Relaxed structures: P42/mnm TaO2(110) on Pbcn Mo2C(111)

5 cells of TaO2(110) on 2 of Mo2C(111), with [1-11] along [1-10]; the film is strained by +1.9% and −3.4% in the plane and +0.7% along its normal. The learned potential PET-MAD placed the film on the substrate, for up to three pairs of terminations. DFT then relaxed up to 6 Å on each side of the interface, with the rest of the substrate held and the rest of the film rigid, and the same atoms of each slab alone.

The strained slab of P42/mnm TaO2(110) alone (80 O and 40 Ta atoms), relaxed in r2SCAN+rVV10:
120
Lattice="-3.1709 6.985 0 -10.8865 -6.985 0 0 0 26.88" pbc="T T F"
O -10.106 -5.756 6.794
O -2.059 1.088 6.798
O -10.396 1.312 6.782
O -7.553 1.223 6.865
O -4.941 1.302 6.863
O -6.4 3.715 6.896
O -8.877 -3.608 7.936
O -6.299 -3.592 7.926
O -6.094 -1.097 7.897
O -11.782 -0.746 7.938
O -3.456 3.261 7.88
O -11.639 -3.824 8.02
O -3.344 -0.933 8.035
O -8.964 -0.724 8.045
Ta -3.546 1.01 7.985
Ta -0.64 1.053 8.03
Ta -11.794 1.305 7.963
Ta -4.606 -2.548 8.129
Ta -8.886 1.479 8.066
O -3.599 6.046 8.055
Ta -6.232 2.014 8.212
Ta -5.105 4.494 8.213
Ta -10.404 -2.234 8.266
Ta -7.589 -2.082 8.355
Ta -2.116 4.652 8.354
O -10.11 -5.739 9.498
O -2.044 1.193 9.483
O -10.488 1.275 9.524
O -7.563 1.218 9.607
O -4.811 1.293 9.556
O -4.701 -2.317 10.097
O -10.256 -2.245 10.114
O -7.465 -2.196 10.213
O -4.988 4.658 10.153
O -2.232 4.675 10.221
Ta -10.226 -5.744 11.566
O -8.756 -4.318 11.595
O -11.543 -4.188 11.593
O -3.371 -0.351 11.606
O -9.03 -0.345 11.608
O -0.559 -0.317 11.616
O -11.89 -0.214 11.577
Ta -10.376 1.213 11.58
Ta -7.75 1.232 11.611
Ta -4.689 1.185 11.604
Ta -2.022 1.222 11.572
O -9.124 2.791 11.639
Ta -6.457 4.625 11.635
Ta -8.938 -2.339 11.708
Ta -11.621 -2.205 11.691
Ta -5.965 -2.194 11.681
O -6.195 -0.205 11.658
O -6.212 2.626 11.654
O -3.44 2.751 11.654
Ta -3.693 4.706 11.712
O -10.283 -2.268 13.17
O -7.471 -2.268 13.17
O -4.66 -2.268 13.17
O -5.019 4.717 13.17
O -2.208 4.717 13.17
O -10.103 -5.762 13.65
O -10.463 1.223 13.65
O -7.651 1.223 13.65
O -4.84 1.223 13.65
O -2.028 1.223 13.65
Ta -11.867 1.224 15.113
Ta -9.056 1.224 15.113
Ta -6.244 1.224 15.113
Ta -3.433 1.224 15.113
Ta -0.621 1.224 15.113
Ta -10.283 -2.269 15.194
Ta -7.472 -2.269 15.194
Ta -4.66 -2.269 15.194
Ta -5.02 4.716 15.194
Ta -2.208 4.716 15.194
O -11.668 -3.78 15.26
O -8.857 -3.78 15.26
O -6.045 -3.78 15.26
O -11.712 -0.758 15.265
O -8.9 -0.758 15.265
O -6.089 -0.758 15.265
O -3.277 -0.758 15.265
O -6.404 3.205 15.26
O -3.593 3.205 15.26
O -3.637 6.227 15.265
O -10.103 -5.76 16.673
O -10.462 1.225 16.673
O -7.651 1.225 16.673
O -4.84 1.225 16.673
O -2.028 1.225 16.673
O -10.282 -2.278 17.348
O -7.471 -2.278 17.348
O -4.659 -2.278 17.348
O -5.018 4.707 17.348
O -2.207 4.707 17.348
Ta -10.095 -5.77 18.516
Ta -10.454 1.215 18.516
Ta -7.642 1.215 18.516
Ta -4.831 1.215 18.516
Ta -2.02 1.215 18.516
Ta -11.685 -2.281 18.849
Ta -8.873 -2.281 18.849
Ta -6.062 -2.281 18.849
Ta -6.421 4.704 18.849
Ta -3.61 4.704 18.849
O -11.543 -4.358 18.99
O -8.732 -4.358 18.99
O -11.826 -0.201 18.97
O -9.014 -0.201 18.97
O -6.203 -0.201 18.97
O -3.391 -0.201 18.97
O -0.58 -0.201 18.97
O -9.091 2.627 18.99
O -6.279 2.627 18.99
O -3.468 2.627 18.99
O -10.28 -2.266 20.124
O -7.469 -2.266 20.124
O -4.657 -2.266 20.124
O -5.017 4.719 20.124
O -2.205 4.719 20.124

The interface (32 C, 64 Mo, 80 O and 40 Ta atoms), relaxed in r2SCAN+rVV10:
216
Lattice="-3.1709 6.985 0 -10.8865 -6.985 0 0 0 40.32" pbc="T T F"
Mo -9.931 2.591 7.437
Mo -2.902 2.591 7.437
C -10.811 -6.85 8.044
Mo -11.031 -4.753 7.956
C -6.953 0.135 8.044
Mo -7.173 2.232 7.956
C -12.362 -3.121 8.059
C -5.333 -3.121 8.059
Mo -11.952 0.344 8.179
Mo -4.923 0.344 8.179
Mo -8.976 0.103 8.57
Mo -1.948 0.103 8.57
C -8.93 -1.942 8.83
Mo -6.853 -1.824 8.761
C -5.073 5.043 8.83
Mo -2.996 5.161 8.761
C -10.484 1.562 9.012
C -3.456 1.562 9.012
Mo -10.973 -2.022 9.16
Mo -3.945 -2.022 9.16
Mo -8.825 -3.956 9.37
Mo -4.967 3.029 9.37
Mo -8.977 2.705 9.974
Mo -1.948 2.704 9.974
Mo -10.659 -6.143 10.21
Mo -6.802 0.842 10.21
Mo -10.969 0.539 10.757
Mo -3.941 0.539 10.757
Mo -8.756 -1.382 10.992
Mo -4.899 5.603 10.992
C -9.232 -4.967 11.196
C -10.834 -1.529 11.192
C -3.805 -1.529 11.192
C -5.374 2.018 11.196
Mo -12.92 -1.665 11.39
Mo -5.891 -1.665 11.39
Mo -10.673 -3.546 11.768
Mo -6.815 3.44 11.768
C -7.308 -0.192 11.97
C -8.895 3.301 11.988
C -1.867 3.301 11.988
C -3.451 6.792 11.97
Mo -7.804 -3.8 12.198
Mo -3.946 3.185 12.198
Mo -8.76 1.244 12.465
Mo -1.731 1.244 12.465
Mo -9.698 -6.048 12.959
Mo -5.84 0.937 12.959
Mo -10.701 -0.916 13.22
Mo -3.672 -0.916 13.22
Mo -7.791 -1.22 13.709
Mo -3.911 5.761 13.731
Mo -12.58 -3.151 14.004
Mo -5.565 -3.167 14
C -7.65 -3.288 14.213
C -9.249 0.196 14.231
C -2.214 0.216 14.221
C -3.774 3.709 14.25
Mo -9.731 -3.408 14.414
Mo -5.849 3.591 14.433
Mo -10.669 1.67 14.772
Mo -3.626 1.692 14.785
C -9.569 -5.44 15.025
C -11.162 -1.968 15.027
C -4.137 -1.942 14.981
C -5.716 1.562 14.977
Mo -7.816 1.391 15.202
Mo -0.777 1.395 15.212
Mo -12.628 -0.531 15.512
Mo -5.585 -0.494 15.47
Mo -2.664 -0.812 16
Mo -9.723 -0.796 16.061
Mo -7.51 -2.566 16.188
Mo -3.688 4.31 16.307
Mo -7.73 4.037 16.735
Mo -11.581 -2.96 16.805
Mo -9.443 -4.92 17.014
Mo -5.604 2.131 16.964
C -7.685 2.026 17.209
C -11.473 -5.029 17.292
C -13.062 -1.542 17.275
C -6.064 -1.502 17.258
Mo -2.656 1.799 17.323
Mo -9.741 1.735 17.361
Mo -0.511 -0.081 17.71
C -7.961 -3.694 17.803
Mo -7.485 0.047 17.792
Mo -4.612 -0.328 18.091
C -2.527 -0.138 18.123
C -9.531 -0.194 18.16
C -4.192 3.087 18.179
Mo -11.616 -0.437 18.332
Mo -5.555 4.735 18.422
Mo -9.307 -2.253 18.464
Mo -6.476 -2.656 18.931
Mo -2.677 4.306 18.918
O -7.27 1.398 19.618
O -9.809 2.308 19.608
O -9.917 -4.161 19.787
O -4.605 0.936 19.815
O -1.651 2.561 19.801
O -11.468 0.497 20.492
O -6.046 4.278 20.566
Ta -8.293 -4.348 20.724
Ta -4.513 5.747 20.738
O -5.55 -2.668 20.837
Ta -10.193 -1.166 20.839
Ta -3.23 2.073 20.777
Ta -5.913 2.283 20.798
Ta -7.381 -1.383 20.935
Ta -12.802 -1.083 20.934
Ta -4.496 -0.948 20.87
O -0.22 0.452 20.976
Ta -8.491 2.06 21.008
O -3.248 4.174 20.977
O -2.83 0.067 21.143
O -8.71 0.15 21.233
Ta -11.196 -4.599 21.381
O -11.427 -2.638 21.389
O -6.03 0.048 21.445
O -8.79 -2.62 21.578
O -9.482 -4.861 22.337
O -10.081 2.309 22.325
O -4.565 2.168 22.364
O -2.019 2.203 22.366
O -7.138 2.4 22.454
O -4.696 5.515 22.822
O -4.353 -1.376 22.936
O -7.113 -1.546 22.977
O -12.795 -1.166 23.017
O -10.051 -1.05 23.012
Ta -9.928 -4.771 24.289
Ta -10.057 2.197 24.308
Ta -4.397 2.161 24.339
Ta -1.622 2.185 24.321
O -11.141 -6.367 24.442
O -11.238 -3.165 24.445
Ta -8.548 -1.393 24.39
Ta -2.888 -1.384 24.355
Ta -11.36 -1.201 24.428
Ta -5.801 -1.215 24.4
O -3.084 0.639 24.423
O -8.673 0.657 24.409
O -5.877 0.766 24.413
Ta -7.433 2.235 24.397
Ta -3.409 5.648 24.379
O -8.437 -3.363 24.453
O -5.605 -3.224 24.524
O -11.55 0.804 24.482
O -5.866 3.626 24.488
O -3.122 3.677 24.452
O -12.789 -1.288 25.906
O -9.977 -1.288 25.906
O -7.166 -1.288 25.906
O -4.354 -1.288 25.906
O -4.714 5.697 25.906
O -9.798 -4.782 26.386
O -10.157 2.203 26.386
O -7.345 2.203 26.386
O -4.534 2.203 26.386
O -1.722 2.203 26.386
Ta -11.202 -4.782 27.849
Ta -8.391 -4.782 27.849
Ta -8.75 2.203 27.849
Ta -5.939 2.203 27.849
Ta -3.127 2.203 27.849
Ta -12.789 -1.29 27.93
Ta -9.978 -1.29 27.93
Ta -7.166 -1.29 27.93
Ta -4.355 -1.29 27.93
Ta -4.714 5.695 27.93
O -11.362 -2.8 27.996
O -8.551 -2.8 27.996
O -5.739 -2.8 27.996
O -11.406 0.222 28.001
O -8.595 0.222 28.001
O -5.783 0.222 28.001
O -2.972 0.222 28.001
O -0.16 0.222 28.001
O -6.099 4.185 27.996
O -3.287 4.185 27.996
O -9.797 -4.78 29.409
O -10.157 2.205 29.409
O -7.345 2.205 29.409
O -4.534 2.205 29.409
O -1.722 2.205 29.409
O -12.788 -1.298 30.084
O -9.976 -1.298 30.084
O -7.165 -1.298 30.084
O -4.353 -1.298 30.084
O -4.713 5.686 30.084
Ta -9.789 -4.79 31.252
Ta -10.148 2.195 31.252
Ta -7.337 2.195 31.252
Ta -4.525 2.195 31.252
Ta -1.714 2.195 31.252
Ta -11.379 -1.302 31.584
Ta -8.567 -1.302 31.584
Ta -5.756 -1.302 31.584
Ta -2.945 -1.302 31.584
Ta -3.304 5.683 31.584
O -11.161 -6.206 31.706
O -11.237 -3.378 31.726
O -8.426 -3.378 31.726
O -5.614 -3.378 31.726
O -11.52 0.779 31.706
O -8.709 0.779 31.706
O -5.897 0.779 31.706
O -3.086 0.779 31.706
O -5.974 3.607 31.726
O -3.162 3.607 31.726
O -12.786 -1.286 32.86
O -9.974 -1.286 32.86
O -7.163 -1.286 32.86
O -4.352 -1.286 32.86
O -4.711 5.699 32.86

The interface (32 C, 64 Mo, 80 O and 40 Ta atoms), relaxed in r2SCAN+rVV10:
216
Lattice="-3.1709 6.985 0 -10.8865 -6.985 0 0 0 38.4" pbc="T T F"
Mo -9.089 -2.915 6.525
Mo -5.231 4.07 6.525
Mo -6.94 -4.198 6.811
Mo -3.082 2.787 6.811
Mo -10.918 -4.613 7.28
Mo -7.06 2.372 7.28
C -10.834 -6.721 7.408
C -12.392 -3.129 7.423
C -5.363 -3.13 7.423
C -6.976 0.263 7.408
Mo -11.962 0.374 7.571
Mo -4.933 0.374 7.571
Mo -8.981 0.156 7.946
Mo -1.952 0.156 7.946
Mo -6.802 -1.723 8.098
Mo -2.944 5.262 8.098
C -8.932 -1.887 8.266
C -5.074 5.098 8.266
C -10.476 1.587 8.367
C -3.447 1.587 8.367
Mo -11.045 -1.969 8.531
Mo -4.016 -1.969 8.531
Mo -8.781 -3.953 8.873
Mo -4.923 3.032 8.873
Mo -8.986 2.724 9.351
Mo -1.957 2.724 9.351
Mo -10.681 -6.122 9.605
Mo -6.823 0.863 9.605
Mo -10.957 0.551 10.141
Mo -3.928 0.551 10.141
Mo -8.755 -1.357 10.344
Mo -4.897 5.628 10.344
C -9.25 -4.996 10.639
C -10.833 -1.521 10.583
C -3.804 -1.521 10.583
C -5.392 1.989 10.639
Mo -12.918 -1.659 10.775
Mo -5.89 -1.659 10.775
Mo -10.678 -3.53 11.175
Mo -6.821 3.455 11.175
C -7.306 -0.192 11.358
C -8.897 3.302 11.369
C -1.868 3.302 11.369
C -3.448 6.793 11.358
Mo -7.796 -3.809 11.607
Mo -3.938 3.176 11.607
Mo -8.772 1.235 11.84
Mo -1.744 1.235 11.84
Mo -9.698 -6.048 12.355
Mo -5.84 0.937 12.355
Mo -3.669 -0.932 12.639
Mo -10.683 -0.926 12.655
Mo -7.786 -1.21 13.126
Mo -3.936 5.774 13.103
Mo -12.583 -3.163 13.396
Mo -5.571 -3.169 13.407
C -2.222 0.209 13.613
C -3.781 3.721 13.635
C -7.635 -3.266 13.671
C -9.248 0.192 13.665
Mo -9.696 -3.384 13.822
Mo -5.866 3.582 13.783
Mo -3.658 1.682 14.134
Mo -10.668 1.678 14.188
C -9.581 -5.434 14.348
C -4.131 -1.973 14.424
C -11.129 -1.948 14.432
C -5.735 1.527 14.376
Mo -0.797 1.455 14.533
Mo -7.828 1.443 14.553
Mo -12.617 -0.539 14.845
Mo -5.618 -0.572 14.866
Mo -2.699 -0.759 15.455
Mo -9.675 -0.786 15.565
Mo -3.586 4.414 15.63
Mo -7.461 -2.644 15.735
Mo -11.583 -2.917 16.16
Mo -7.721 4.047 16.157
Mo -9.445 -4.899 16.314
Mo -5.629 2.022 16.354
C -11.512 -5.005 16.59
C -7.636 1.888 16.576
Mo -2.676 1.805 16.717
C -13.02 -1.567 16.765
C -5.983 -1.613 16.825
Mo -9.665 1.844 16.926
Mo -0.437 -0.068 17
C -4.202 3.215 17.143
Mo -7.451 -0.145 17.15
C -8.02 -3.765 17.491
Mo -11.667 -0.187 17.459
Mo -4.612 -0.235 17.507
C -2.508 -0.193 17.579
C -9.496 -0.261 17.722
Mo -5.512 4.671 17.675
Mo -9.573 -2.469 17.922
O -11.052 -3.691 18.775
O -2.744 2.449 18.753
O -8.732 2.604 18.897
O -6.198 2.938 18.859
O -11.618 1.236 19.031
Ta -4.471 2.742 19.627
Ta -3.314 6.31 19.601
O -4.462 0.794 19.709
Ta -7.216 -4.237 19.805
Ta -3.071 -0.739 19.826
Ta -8.454 -0.597 19.769
O -4.651 4.815 19.774
Ta -5.81 -0.79 19.891
Ta -9.854 -4.637 20.033
O -7.216 -2.263 20.003
O -9.922 -1.968 19.997
O -12.751 -2.113 20.143
Ta -11.37 -0.551 20.094
Ta -1.537 2.909 20.124
O -1.554 0.623 20.189
O -4.343 -2.282 20.321
O -7.112 0.814 20.34
O -9.854 0.691 20.465
Ta -7.408 2.756 20.502
O -13.056 0.473 20.727
O -3.113 2.742 21.418
O -5.608 2.779 21.354
O -8.473 -4.291 21.47
O -9.109 2.862 21.462
O -11.111 -4.111 21.605
O -2.95 -0.761 21.981
O -5.714 -0.686 21.961
O -8.526 -0.894 22.075
O -11.365 -0.888 22.219
O -3.342 5.951 22.268
Ta -8.442 -4.294 23.443
Ta -8.611 2.663 23.381
Ta -6.023 2.685 23.351
Ta -3.289 2.759 23.38
O -9.737 -5.895 23.521
Ta -11.06 -4.339 23.526
O -6.993 -2.85 23.54
Ta -12.812 -0.924 23.541
Ta -7.024 -0.882 23.457
Ta -4.373 -0.795 23.482
Ta -9.839 -0.737 23.485
Ta -1.669 -0.696 23.46
O -10.111 1.219 23.505
O -1.735 1.278 23.475
O -12.645 -2.912 23.574
O -9.81 -2.751 23.609
O -7.333 1.078 23.563
O -4.492 1.218 23.553
O -4.619 4.209 23.611
O -7.391 4.256 23.559
O -11.37 -0.81 24.995
O -8.559 -0.81 24.995
O -5.747 -0.81 24.995
O -2.936 -0.81 24.995
O -3.295 6.175 24.995
O -11.19 -4.304 25.475
O -8.379 -4.304 25.475
O -8.738 2.681 25.475
O -5.927 2.681 25.475
O -3.115 2.681 25.475
Ta -9.784 -4.303 26.938
Ta -6.972 -4.303 26.938
Ta -7.332 2.682 26.938
Ta -4.52 2.682 26.938
Ta -1.709 2.682 26.938
Ta -11.371 -0.811 27.019
Ta -8.559 -0.811 27.019
Ta -5.748 -0.811 27.019
Ta -2.936 -0.811 27.019
Ta -3.295 6.174 27.019
O -12.755 -2.322 27.085
O -9.944 -2.322 27.085
O -7.132 -2.322 27.085
O -4.321 -2.322 27.085
O -12.799 0.7 27.09
O -9.988 0.7 27.09
O -7.176 0.7 27.09
O -4.365 0.7 27.09
O -1.553 0.7 27.09
O -4.68 4.663 27.085
O -11.19 -4.302 28.498
O -8.379 -4.302 28.498
O -8.738 2.683 28.498
O -5.927 2.683 28.498
O -3.115 2.683 28.498
O -11.369 -0.82 29.173
O -8.558 -0.82 29.173
O -5.746 -0.82 29.173
O -2.935 -0.82 29.173
O -3.294 6.165 29.173
Ta -11.182 -4.312 30.341
Ta -8.37 -4.312 30.341
Ta -8.73 2.673 30.341
Ta -5.918 2.673 30.341
Ta -3.107 2.673 30.341
Ta -12.772 -0.823 30.674
Ta -9.96 -0.823 30.674
Ta -7.149 -0.823 30.674
Ta -4.337 -0.823 30.674
Ta -1.526 -0.823 30.674
O -9.742 -5.728 30.796
O -12.63 -2.9 30.815
O -9.819 -2.9 30.815
O -7.007 -2.9 30.815
O -10.101 1.257 30.796
O -7.29 1.257 30.796
O -4.478 1.257 30.796
O -1.667 1.257 30.796
O -7.367 4.085 30.815
O -4.555 4.085 30.815
O -11.367 -0.808 31.95
O -8.556 -0.808 31.95
O -5.744 -0.808 31.95
O -2.933 -0.808 31.95
O -3.292 6.177 31.95
